Relaxed surfaces of Hf2Zr3N4 (P-3m1)

Miller indices refer to the conventional cell with roughly a = 3.2 Å, c = 13.3 Å. A slab's termination, or an adsorbate's site, needn't be the most stable one. Unless it was free, the lattice is the bulk crystal's, which may come from another functional.

A (10-13) slab (8 Hf, 16 N and 12 Zr atoms), relaxed in r2SCAN:
36
Lattice="3.2297 0 0 1.6149 15.6315 0 0 0 22.7036" pbc="T T F"
Zr 3.23 3.315 7.54
N 1.615 1.754 7.572
N 3.23 14.269 7.823
Hf 3.23 0.226 7.858
N 3.23 11.042 7.863
N 3.23 7.927 7.98
Zr 1.615 12.657 8.017
Zr 1.615 6.311 8.078
Hf 1.615 9.496 8.069
Zr 1.616 1.956 9.933
N 3.23 0.3 9.965
N 1.615 9.477 10.137
N 1.615 12.82 10.164
Hf 3.23 14.377 10.159
N 1.615 6.34 10.291
Hf 3.23 7.892 10.309
Zr 3.23 11.158 10.253
Zr 3.229 4.69 10.38
Zr 3.23 0.431 12.323
Hf 1.615 12.861 12.394
N 3.23 14.412 12.413
Hf 1.615 6.375 12.545
N 3.23 7.933 12.539
Zr 1.615 9.595 12.451
N 3.23 11.276 12.567
N 3.23 4.821 12.739
Zr 1.614 3.166 12.771
Hf 3.23 11.257 14.634
Zr 3.23 14.442 14.626
Zr 3.23 8.095 14.686
N 1.615 12.826 14.724
Hf 3.23 4.895 14.846
N 1.615 9.711 14.84
N 1.614 6.484 14.88
N 1.615 3.367 15.132
Zr 3.23 1.806 15.164

A (10-13) slab with O added as an adsorbate (16 Hf, 32 N, 1 O and 24 Zr atoms), relaxed in r2SCAN with the first 36 atoms held:
73
Lattice="6.4594 0 0 1.6149 15.6315 0 0 0 22.7036" pbc="T T F"
N 1.615 1.754 6.322
N 4.845 1.754 6.322
Zr 3.23 3.315 6.29
Zr 6.459 3.315 6.29
Hf 3.23 0.226 6.608
Hf 6.46 0.226 6.608
N 3.23 11.042 6.613
N 6.46 11.042 6.613
N 3.23 14.269 6.573
N 6.46 14.269 6.573
N 3.23 7.927 6.73
N 6.459 7.927 6.73
Zr 1.615 6.311 6.828
Zr 4.845 6.311 6.828
Hf 1.615 9.496 6.819
Hf 4.845 9.496 6.819
Zr 1.615 12.657 6.767
Zr 4.845 12.657 6.767
N 3.23 0.3 8.715
N 6.46 0.3 8.715
Zr 1.616 1.956 8.683
Zr 4.846 1.956 8.683
N 1.615 9.477 8.887
N 4.844 9.477 8.887
N 1.615 12.82 8.914
N 4.844 12.82 8.914
Hf 3.23 14.377 8.909
Hf 6.46 14.377 8.909
N 1.615 6.34 9.041
N 4.844 6.34 9.041
Zr 3.23 11.158 9.003
Zr 6.459 11.158 9.003
Zr 3.229 4.69 9.13
Zr 6.459 4.69 9.13
Hf 3.23 7.892 9.059
Hf 6.459 7.892 9.059
Zr 3.226 0.431 11.073
Zr 6.46 0.43 11.073
Hf 1.62 12.873 11.146
Hf 4.838 12.873 11.147
Zr 1.612 9.613 11.202
Zr 4.846 9.612 11.203
N 3.229 14.402 11.176
N 6.458 14.426 11.153
Hf 1.615 6.371 11.298
Hf 4.845 6.378 11.294
N 3.227 7.939 11.282
N 6.462 7.933 11.278
N 3.229 11.296 11.328
N 6.459 11.289 11.321
Zr 1.614 3.145 11.533
Zr 4.844 3.16 11.533
N 3.23 4.825 11.494
N 6.458 4.824 11.495
Zr 6.459 14.432 13.322
Zr 3.231 8.115 13.429
Zr 6.46 8.112 13.427
Hf 3.229 11.282 13.395
Hf 6.459 11.257 13.386
N 1.623 12.846 13.458
N 4.837 12.848 13.455
Zr 3.23 14.586 13.466
Hf 3.237 4.905 13.595
Hf 6.452 4.904 13.595
N 1.615 6.49 13.621
N 4.844 6.488 13.63
N 1.615 9.736 13.597
N 4.844 9.737 13.6
N 1.616 3.404 13.842
N 4.845 3.389 13.899
Zr 3.203 1.772 13.955
Zr 6.49 1.773 13.954
O 1.615 0.572 14.733

A (10-13) slab with H added as an adsorbate (1 H, 16 Hf, 32 N and 24 Zr atoms), relaxed in r2SCAN with the first 36 atoms held:
73
Lattice="6.4594 0 0 1.6149 15.6315 0 0 0 22.7036" pbc="T T F"
N 1.615 1.754 6.322
N 4.845 1.754 6.322
Zr 3.23 3.315 6.29
Zr 6.459 3.315 6.29
Hf 3.23 0.226 6.608
Hf 6.46 0.226 6.608
N 3.23 11.042 6.613
N 6.46 11.042 6.613
N 3.23 14.269 6.573
N 6.46 14.269 6.573
N 3.23 7.927 6.73
N 6.459 7.927 6.73
Zr 1.615 6.311 6.828
Zr 4.845 6.311 6.828
Hf 1.615 9.496 6.819
Hf 4.845 9.496 6.819
Zr 1.615 12.657 6.767
Zr 4.845 12.657 6.767
N 3.23 0.3 8.715
N 6.46 0.3 8.715
Zr 1.616 1.956 8.683
Zr 4.846 1.956 8.683
N 1.615 9.477 8.887
N 4.844 9.477 8.887
N 1.615 12.82 8.914
N 4.844 12.82 8.914
Hf 3.23 14.377 8.909
Hf 6.46 14.377 8.909
N 1.615 6.34 9.041
N 4.844 6.34 9.041
Zr 3.23 11.158 9.003
Zr 6.459 11.158 9.003
Zr 3.229 4.69 9.13
Zr 6.459 4.69 9.13
Hf 3.23 7.892 9.059
Hf 6.459 7.892 9.059
Zr 3.23 0.434 11.067
Zr 6.455 0.434 11.068
Hf 1.613 12.863 11.148
Hf 4.844 12.863 11.148
Zr 1.613 9.602 11.204
Zr 4.845 9.602 11.204
N 3.228 14.407 11.185
N 6.458 14.415 11.164
Hf 1.615 6.378 11.296
Hf 4.845 6.377 11.295
N 3.229 7.932 11.287
N 6.46 7.93 11.285
N 3.23 11.285 11.32
N 6.459 11.281 11.315
Zr 1.614 3.161 11.519
Zr 4.843 3.162 11.521
N 3.229 4.82 11.491
N 6.459 4.82 11.493
Zr 3.231 8.101 13.438
Zr 6.461 8.099 13.435
Hf 3.229 11.266 13.39
Hf 6.458 11.253 13.384
Zr 6.457 14.429 13.365
Zr 3.228 14.497 13.396
N 1.62 12.834 13.464
N 4.84 12.834 13.463
Hf 3.234 4.896 13.595
Hf 6.458 4.896 13.595
N 1.616 6.482 13.626
N 4.844 6.481 13.631
N 1.615 9.717 13.596
N 4.843 9.717 13.595
Zr 3.232 1.8 13.919
Zr 6.466 1.801 13.92
N 1.617 3.372 13.877
N 4.847 3.366 13.868
H 1.618 0.591 14.608

A (10-13) slab (8 Hf, 16 N and 12 Zr atoms), relaxed in RPBE:
36
Lattice="3.2574 0 0 1.6287 15.7546 0 0 0 22.7705" pbc="T T F"
Zr 3.257 3.331 7.55
N 1.628 1.786 7.554
N 3.258 14.376 7.804
Hf 3.257 0.229 7.864
N 3.258 11.141 7.862
N 3.257 7.98 7.958
Zr 1.629 12.764 8.017
Zr 1.629 6.384 8.101
Hf 1.629 9.57 8.082
Zr 1.629 1.962 9.942
N 3.257 0.311 10.005
N 1.629 9.563 10.18
N 1.629 12.91 10.18
Hf 3.257 14.495 10.177
N 1.629 6.37 10.321
Hf 3.257 7.951 10.327
Zr 3.257 11.24 10.276
Zr 3.257 4.72 10.416
Zr 3.258 0.427 12.354
Hf 1.629 12.951 12.444
N 3.258 14.532 12.449
Zr 1.629 9.661 12.494
Hf 1.629 6.407 12.593
N 3.258 7.992 12.591
N 3.258 11.339 12.591
Zr 1.628 3.185 12.828
N 3.257 4.836 12.766
Hf 3.258 11.331 14.689
Zr 3.257 14.517 14.67
Zr 3.258 8.137 14.753
N 1.629 12.921 14.813
Hf 3.258 4.918 14.907
N 1.629 9.761 14.908
N 1.629 6.525 14.967
Zr 3.257 1.816 15.221
N 1.629 3.361 15.217

A (10-13) slab with N added as an adsorbate (16 Hf, 33 N and 24 Zr atoms), relaxed in RPBE with the first 36 atoms held:
73
Lattice="6.5149 0 0 1.6287 15.7546 0 0 0 22.7705" pbc="T T F"
N 1.628 1.786 6.304
N 4.886 1.786 6.304
Zr 3.257 3.331 6.3
Zr 6.515 3.331 6.3
Hf 3.257 0.229 6.614
Hf 6.515 0.229 6.614
N 3.258 11.141 6.612
N 6.515 11.141 6.612
N 3.258 14.376 6.554
N 6.515 14.376 6.554
N 3.257 7.98 6.708
N 6.515 7.98 6.708
Hf 1.629 9.57 6.832
Hf 4.886 9.57 6.832
Zr 1.629 12.764 6.767
Zr 4.886 12.764 6.767
Zr 1.629 6.384 6.851
Zr 4.886 6.384 6.851
Zr 1.629 1.962 8.692
Zr 4.887 1.962 8.692
N 3.257 0.311 8.755
N 6.515 0.311 8.755
N 1.629 9.563 8.93
N 4.886 9.563 8.93
N 1.629 12.91 8.93
N 4.886 12.91 8.93
Hf 3.257 14.495 8.927
Hf 6.515 14.495 8.927
Zr 3.257 11.24 9.026
Zr 6.515 11.24 9.026
N 1.629 6.37 9.071
N 4.886 6.37 9.071
Hf 3.257 7.951 9.077
Hf 6.515 7.951 9.077
Zr 3.257 4.72 9.166
Zr 6.515 4.72 9.166
Zr 3.255 0.421 11.106
Zr 6.514 0.421 11.107
Zr 1.626 9.681 11.244
Zr 4.889 9.681 11.244
Hf 1.639 12.973 11.194
Hf 4.875 12.973 11.194
N 3.256 14.53 11.213
N 6.514 14.54 11.196
Hf 1.627 6.401 11.346
Hf 4.887 6.41 11.34
N 3.255 8.003 11.332
N 6.517 7.998 11.326
N 6.515 11.358 11.342
N 3.257 11.363 11.353
N 3.263 4.836 11.525
N 6.509 4.834 11.526
Zr 1.629 3.178 11.576
Zr 4.886 3.182 11.596
Hf 6.514 11.332 13.436
Hf 3.257 11.352 13.447
Zr 6.515 14.518 13.376
Zr 3.257 8.166 13.493
Zr 6.517 8.165 13.49
N 1.625 12.934 13.535
N 4.889 12.934 13.534
Zr 3.258 14.669 13.556
Hf 3.269 4.94 13.66
Hf 6.504 4.94 13.659
N 1.63 6.545 13.711
N 4.885 6.543 13.709
N 1.63 9.789 13.663
N 4.884 9.79 13.665
N 1.63 3.425 13.913
N 4.886 3.428 13.998
Zr 3.19 1.781 14.06
Zr 6.587 1.782 14.06
N 1.631 0.547 14.771

A (10-13) slab with N added as an adsorbate (16 Hf, 33 N and 24 Zr atoms), relaxed in RPBE with the first 36 atoms held:
73
Lattice="6.5149 0 0 1.6287 15.7546 0 0 0 22.7705" pbc="T T F"
N 1.628 1.786 6.304
N 4.886 1.786 6.304
Zr 3.257 3.331 6.3
Zr 6.515 3.331 6.3
Hf 3.257 0.229 6.614
Hf 6.515 0.229 6.614
N 3.258 11.141 6.612
N 6.515 11.141 6.612
N 3.258 14.376 6.554
N 6.515 14.376 6.554
N 3.257 7.98 6.708
N 6.515 7.98 6.708
Hf 1.629 9.57 6.832
Hf 4.886 9.57 6.832
Zr 1.629 12.764 6.767
Zr 4.886 12.764 6.767
Zr 1.629 6.384 6.851
Zr 4.886 6.384 6.851
Zr 1.629 1.962 8.692
Zr 4.887 1.962 8.692
N 3.257 0.311 8.755
N 6.515 0.311 8.755
N 1.629 9.563 8.93
N 4.886 9.563 8.93
N 1.629 12.91 8.93
N 4.886 12.91 8.93
Hf 3.257 14.495 8.927
Hf 6.515 14.495 8.927
Zr 3.257 11.24 9.026
Zr 6.515 11.24 9.026
N 1.629 6.37 9.071
N 4.886 6.37 9.071
Hf 3.257 7.951 9.077
Hf 6.515 7.951 9.077
Zr 3.257 4.72 9.166
Zr 6.515 4.72 9.166
Zr 3.255 0.417 11.078
Zr 6.514 0.425 11.208
Zr 1.628 9.661 11.241
Zr 4.885 9.665 11.237
Hf 1.627 12.914 11.174
Hf 4.886 12.927 11.177
N 3.248 14.512 11.224
N 6.522 14.512 11.225
Hf 1.63 6.424 11.335
Hf 4.884 6.422 11.333
N 3.259 8.003 11.321
N 6.512 7.998 11.32
N 3.259 11.335 11.339
N 6.513 11.336 11.336
N 3.256 4.86 11.501
N 6.514 4.862 11.497
Zr 1.627 3.223 11.588
Zr 4.886 3.223 11.586
Hf 3.263 11.286 13.435
Hf 6.508 11.288 13.433
Zr 3.252 14.475 13.419
Zr 6.515 14.479 13.419
Zr 3.257 8.153 13.492
Zr 6.516 8.154 13.491
N 1.628 12.85 13.513
N 4.886 12.852 13.547
N 6.515 0.03 13.63
Hf 6.514 4.993 13.644
Hf 3.258 4.99 13.651
N 1.628 6.564 13.715
N 4.887 6.564 13.715
N 1.627 9.752 13.665
N 4.887 9.753 13.672
Zr 3.259 1.937 13.962
N 1.661 3.466 14.009
N 4.854 3.466 14.007
Zr 6.515 1.968 14.082

A (0001) slab (2 Hf, 4 N and 3 Zr atoms), relaxed in r2SCAN:
9
Lattice="3.2297 0 0 -1.6149 2.797 0 0 0 25.5605" pbc="T T F"
Zr 0 1.865 7.53
N 0 0 8.897
Hf 1.615 0.932 10.108
N 0 1.865 11.406
Zr 0 0 12.78
N 1.615 0.932 14.154
Hf 0 1.865 15.452
N 0 0 16.663
Zr 1.615 0.932 18.031

A (10-13) slab (10 Hf, 20 N and 15 Zr atoms), relaxed in r2SCAN:
45
Lattice="3.2297 0 0 1.6149 15.6315 0 0 0 25.0635" pbc="T T F"
Zr 3.231 3.316 7.522
N 1.616 1.756 7.554
Hf 3.231 0.218 7.834
N 3.23 11.045 7.822
N 3.23 14.263 7.813
N 3.23 7.93 7.975
Zr 1.616 12.63 8.004
Zr 1.615 6.354 8.095
Hf 1.615 9.51 8.11
N 3.231 0.3 9.936
Zr 1.616 1.959 9.909
Hf 3.23 14.371 10.133
N 1.615 9.491 10.25
Zr 3.23 11.156 10.211
N 1.616 12.818 10.194
Hf 3.23 7.908 10.289
Zr 3.23 4.69 10.369
N 1.615 6.358 10.364
Zr 3.231 0.413 12.272
N 3.23 14.411 12.375
N 3.23 7.959 12.524
Zr 1.615 9.626 12.532
N 3.23 11.292 12.539
Hf 1.615 12.862 12.462
Hf 1.614 6.389 12.601
N 3.229 4.84 12.688
Zr 1.613 3.207 12.791
N 1.615 12.893 14.7
Zr 3.23 14.561 14.694
N 1.615 9.761 14.814
Hf 3.23 11.343 14.774
Hf 3.229 4.88 14.93
N 1.614 6.433 14.87
Zr 3.23 8.095 14.853
N 1.614 3.32 15.127
Zr 3.228 1.661 15.154
Hf 1.615 9.741 16.954
Zr 1.615 12.897 16.968
Zr 1.614 6.621 17.059
N 3.23 11.321 17.089
Hf 1.614 3.402 17.23
N 3.229 8.206 17.242
N 3.229 4.988 17.251
Zr 1.613 0.304 17.542
N 3.228 1.864 17.509

A (10-12) slab (8 Hf, 16 N and 12 Zr atoms), relaxed in r2SCAN:
36
Lattice="3.2297 0 0 0 14.3257 0 0 0 25.4677" pbc="T T F"
Zr 0 3.792 7.565
N 1.615 2.372 7.817
Hf 0 0.936 8.415
N 1.615 13.721 8.643
Zr 0 12.188 9.085
N 1.615 10.58 9.187
Hf 0 9.109 9.637
N 1.615 7.579 9.853
Zr 0 5.952 10.038
Zr 1.615 3.067 10.107
N 0 1.419 10.475
Hf 1.615 14.246 10.914
N 0 12.708 11.184
Zr 1.615 11.083 11.528
N 0 9.412 11.683
Hf 1.615 7.863 12.089
N 0 6.354 12.31
Zr 0 1.91 12.748
Zr 1.615 4.77 12.72
N 1.615 0.327 13.158
Hf 0 13.143 13.379
N 1.615 11.594 13.785
Zr 0 9.923 13.94
N 1.615 8.298 14.284
Hf 0 6.76 14.554
N 1.615 5.261 14.992
Zr 1.615 0.728 15.429
Zr 0 3.613 15.361
N 0 13.427 15.615
Hf 1.615 11.897 15.83
N 0 10.426 16.281
Zr 1.615 8.818 16.383
N 0 7.285 16.825
Hf 1.615 5.744 17.053
N 0 4.308 17.65
Zr 1.615 2.889 17.903

A (10-15) slab (12 Hf, 24 N and 18 Zr atoms), relaxed in r2SCAN:
54
Lattice="3.2297 0 0 1.6149 19.2228 0 0 0 27.1607" pbc="T T F"
Zr 1.615 4.961 7.654
N 3.23 6.509 7.865
Hf 1.615 7.99 8.36
N 3.23 9.556 8.45
Zr 1.615 11.04 9.003
N 3.23 12.666 9.207
Zr 3.23 2.721 9.358
Hf 1.615 14.194 9.612
N 1.615 4.371 9.742
N 3.23 15.742 9.695
Zr 1.615 17.27 10.003
Hf 3.23 5.887 10.098
N 1.615 7.461 10.396
Zr 3.23 9.085 10.802
Zr 1.615 0.684 11.239
N 1.615 10.694 11.164
Hf 3.23 12.211 11.49
N 3.23 2.314 11.622
N 1.615 13.762 11.685
Hf 1.615 3.835 11.874
Zr 3.23 15.377 12.037
N 3.23 5.388 12.305
Zr 1.615 7.044 12.605
N 3.23 8.628 13.086
Zr 1.615 17.892 13.156
Hf 1.615 10.186 13.376
N 1.615 0.279 13.496
N 3.23 11.713 13.664
Hf 3.23 1.806 13.785
Zr 1.615 13.322 14.005
N 1.615 3.364 14.074
Zr 3.23 4.948 14.556
N 1.615 6.604 14.856
Zr 3.23 15.838 15.123
Hf 3.23 8.157 15.287
N 1.615 9.678 15.539
N 1.615 17.453 15.476
Hf 3.23 19.003 15.67
Zr 3.23 11.308 15.921
N 3.229 1.298 15.996
Zr 1.614 2.907 16.359
N 3.229 4.531 16.765
Hf 1.615 6.105 17.063
Zr 1.614 13.945 17.157
N 3.23 7.621 17.419
N 3.229 15.473 17.466
Hf 1.614 17.02 17.549
Zr 1.615 9.27 17.802
N 3.229 18.549 17.954
Zr 3.23 0.951 18.157
N 1.615 2.436 18.711
Hf 3.229 4.001 18.801
N 1.614 5.483 19.296
Zr 3.23 7.031 19.507

A (10-16) slab (12 Hf, 24 N and 18 Zr atoms), relaxed in r2SCAN:
54
Lattice="3.2297 0 0 0 21.3441 0 0 0 27.3359" pbc="T T F"
Zr 1.615 4.378 7.673
N 0 5.904 8.033
Hf 1.615 7.332 8.663
N 0 8.877 8.898
Zr 0 2.048 9.174
Zr 1.615 10.295 9.593
N 1.615 3.602 9.708
N 0 11.888 9.957
Hf 0 5.072 10.201
Hf 1.615 13.369 10.495
N 1.615 6.609 10.642
N 0 14.896 10.728
Zr 1.615 21.073 10.828
Zr 1.615 16.392 11.129
Zr 0 8.175 11.194
N 0 1.345 11.374
N 1.615 9.758 11.706
Hf 1.615 2.841 11.77
Hf 0 11.233 12.204
N 0 4.36 12.342
N 1.615 12.76 12.506
Zr 0 18.892 12.593
Zr 1.615 5.997 12.808
Zr 0 14.327 13.043
N 1.615 20.503 13.017
N 0 7.537 13.433
Hf 0 0.643 13.46
N 1.615 2.164 13.903
Hf 1.615 9.057 13.876
N 0 10.542 14.319
Zr 1.615 16.717 14.293
Zr 0 3.704 14.528
Zr 1.615 12.152 14.743
N 0 18.284 14.83
N 1.615 5.34 14.994
Hf 1.615 19.811 15.132
Hf 0 6.86 15.566
N 0 21.287 15.63
N 1.615 8.355 15.962
Zr 1.615 1.525 16.142
Zr 0 14.652 16.207
Zr 0 9.971 16.508
N 1.615 16.149 16.608
N 0 3.092 16.694
Hf 0 17.676 16.841
Hf 1.615 4.629 17.135
N 1.615 19.157 17.378
N 0 6.099 17.628
Zr 0 20.75 17.743
Zr 1.615 7.652 18.162
N 1.615 0.824 18.438
Hf 0 2.368 18.673
N 1.615 3.796 19.303
Zr 0 5.323 19.663

A (10-17) slab (14 Hf, 28 N and 21 Zr atoms), relaxed in r2SCAN:
63
Lattice="3.2297 0 0 1.6149 23.6067 0 0 0 28.9675" pbc="T T F"
Zr 1.615 3.854 7.711
N 3.23 5.354 8.205
Hf 1.615 6.734 8.919
Zr 3.23 1.462 9.054
N 3.23 8.248 9.271
N 1.615 2.956 9.711
Zr 1.615 9.622 10.062
Hf 3.23 4.376 10.3
N 3.23 11.181 10.53
Zr 3.23 22.668 10.543
N 1.615 5.875 10.846
N 3.23 0.591 11.181
Hf 1.615 12.609 11.17
Zr 3.23 7.392 11.513
N 3.23 14.12 11.512
Hf 1.615 2.039 11.726
Zr 1.615 15.582 12.012
Zr 1.615 20.272 12.029
N 1.615 8.925 12.14
N 3.23 3.516 12.363
Hf 3.23 10.362 12.722
N 3.23 21.846 12.69
Zr 1.615 5.086 12.983
N 1.615 11.867 13.136
Hf 1.615 23.299 13.193
Zr 3.23 17.965 13.646
N 3.23 6.592 13.692
N 1.615 1.178 13.826
Zr 3.23 13.392 13.779
N 1.615 19.537 14.175
Hf 1.615 8.077 14.25
Zr 3.23 2.728 14.484
Hf 3.23 20.986 14.717
N 3.23 9.526 14.792
N 1.615 4.279 15.142
Zr 1.615 15.671 15.188
Zr 1.615 11.099 15.322
N 1.615 22.471 15.275
Hf 3.23 5.765 15.774
N 3.23 17.196 15.832
Zr 1.615 0.37 15.984
Hf 1.615 18.702 16.245
N 1.615 7.217 16.278
N 3.23 1.94 16.604
N 3.23 20.138 16.828
Zr 3.23 8.791 16.939
Zr 3.23 13.481 16.956
Hf 1.615 3.418 17.241
N 1.615 14.943 17.455
Zr 1.615 21.672 17.454
N 3.23 4.865 17.786
Hf 3.23 16.454 17.797
N 3.23 23.188 18.122
Zr 1.615 6.395 18.424
N 1.615 17.883 18.438
Hf 3.23 1.08 18.668
Zr 3.23 19.442 18.905
N 1.615 2.501 19.256
N 1.615 20.815 19.696
Zr 3.23 3.995 19.913
Hf 3.23 22.33 20.048
N 3.23 0.102 20.763
Zr 1.615 1.603 21.256

A (10-18) slab (16 Hf, 32 N and 24 Zr atoms), relaxed in r2SCAN:
72
Lattice="3.2297 0 0 0 25.9736 0 0 0 30.2521" pbc="T T F"
Zr 1.615 3.41 7.752
N 0 4.874 8.326
Zr 0 0.944 8.933
Hf 1.615 6.205 9.134
N 0 7.699 9.559
N 1.615 2.394 9.703
Zr 1.615 24.462 10.299
Hf 0 3.777 10.356
Zr 1.615 9.016 10.433
N 1.615 5.224 11.021
N 0 10.546 10.988
N 0 25.934 11.037
Hf 1.615 1.366 11.661
Zr 0 6.713 11.746
Hf 1.615 11.934 11.709
Zr 0 22.017 11.652
N 0 13.421 12.136
N 0 2.805 12.38
N 1.615 23.509 12.382
N 1.615 8.201 12.469
Zr 1.615 14.852 12.719
Zr 1.615 19.536 13.003
Hf 0 24.92 13.016
Zr 1.615 4.31 13.096
Hf 0 9.6 13.134
N 1.615 11.079 13.63
N 1.615 0.394 13.658
N 0 21.063 13.753
N 0 5.775 13.883
Hf 1.615 22.482 14.327
Zr 0 12.564 14.356
Zr 0 1.834 14.483
Hf 1.615 7.229 14.524
Zr 0 17.127 14.484
N 0 8.644 15.15
N 1.615 18.675 15.103
N 0 23.92 15.062
N 1.615 3.398 15.19
Hf 0 20.09 15.728
Zr 1.615 10.191 15.769
Zr 1.615 25.485 15.769
Hf 0 4.837 15.926
Zr 1.615 14.754 15.897
N 1.615 21.543 16.369
N 1.615 6.255 16.5
N 0 0.951 16.595
N 0 16.24 16.622
Hf 1.615 17.719 17.118
Hf 1.615 2.399 17.236
Zr 0 7.783 17.249
Zr 0 23.009 17.156
Zr 0 12.467 17.533
N 0 19.118 17.784
N 0 3.809 17.87
N 1.615 24.514 17.872
N 1.615 13.897 18.116
Hf 0 15.385 18.543
Zr 1.615 20.606 18.506
Zr 1.615 5.302 18.6
Hf 0 25.952 18.591
N 1.615 1.385 19.215
N 0 22.094 19.232
N 1.615 16.772 19.264
Zr 0 18.302 19.819
Hf 1.615 23.542 19.896
Zr 0 2.856 19.953
N 0 24.925 20.549
N 1.615 19.619 20.694
Hf 0 21.114 21.118
Zr 1.615 0.401 21.319
N 1.615 22.444 21.926
Zr 0 23.908 22.5

A (10-19) slab (16 Hf, 32 N and 24 Zr atoms), relaxed in r2SCAN with the first 44 atoms held:
72
Lattice="3.2297 0 0 1.6149 28.4187 0 0 0 29.9792" pbc="T T F"
Zr 3.23 6.12 11.745
Hf 1.615 11.481 11.931
N 3.23 25.3 12.191
N 3.23 2.178 12.256
N 1.615 7.585 12.531
N 3.23 12.882 12.596
Zr 3.23 21.352 12.692
Hf 1.615 26.701 12.856
Zr 1.615 3.643 13.043
Hf 3.23 9.003 13.229
Zr 1.615 14.352 13.393
N 1.615 22.823 13.489
N 3.23 28.119 13.554
N 3.23 5.107 13.829
N 1.615 10.404 13.894
Zr 1.615 18.875 13.99
Hf 3.23 24.223 14.154
Zr 3.23 1.165 14.341
Hf 1.615 6.526 14.527
Zr 3.23 11.874 14.691
N 3.23 20.345 14.787
N 1.615 25.642 14.852
N 1.615 2.63 15.127
N 3.23 7.926 15.192
Zr 3.23 16.397 15.288
Hf 1.615 21.746 15.452
Zr 3.23 27.106 15.639
Hf 3.23 4.048 15.825
Zr 1.615 9.397 15.989
N 1.615 17.867 16.085
N 3.23 23.164 16.15
N 3.23 0.152 16.425
N 1.615 5.449 16.49
Zr 1.615 13.92 16.586
Hf 3.23 19.268 16.75
Zr 1.615 24.629 16.937
Hf 1.615 1.571 17.123
Zr 3.23 6.919 17.287
N 3.23 15.39 17.383
N 1.615 20.686 17.448
N 3.23 26.093 17.723
N 3.23 2.971 17.788
Hf 1.615 16.79 18.048
Zr 3.23 22.151 18.235
Zr 1.615 2.933 7.696
N 3.23 4.394 8.301
Zr 3.23 0.407 8.811
Hf 1.615 5.714 9.145
N 1.615 1.838 9.606
N 3.23 7.209 9.618
Zr 3.23 26.321 10.124
Hf 3.23 3.214 10.29
Zr 1.615 8.51 10.534
N 1.615 27.774 10.896
N 1.615 4.649 10.992
N 3.23 10.079 11.158
Zr 1.615 23.847 11.443
Hf 1.615 0.745 11.531
Hf 1.615 27.526 18.448
Zr 1.615 4.424 18.536
N 3.23 18.193 18.821
N 1.615 23.623 18.987
N 1.615 0.498 19.083
Zr 1.615 19.761 19.445
Hf 3.23 25.057 19.69
Zr 3.23 1.951 19.855
N 3.23 21.062 20.362
N 1.615 26.433 20.374
Hf 1.615 22.558 20.834
Zr 3.23 27.865 21.168
N 3.23 23.878 21.679
Zr 1.615 25.338 22.284
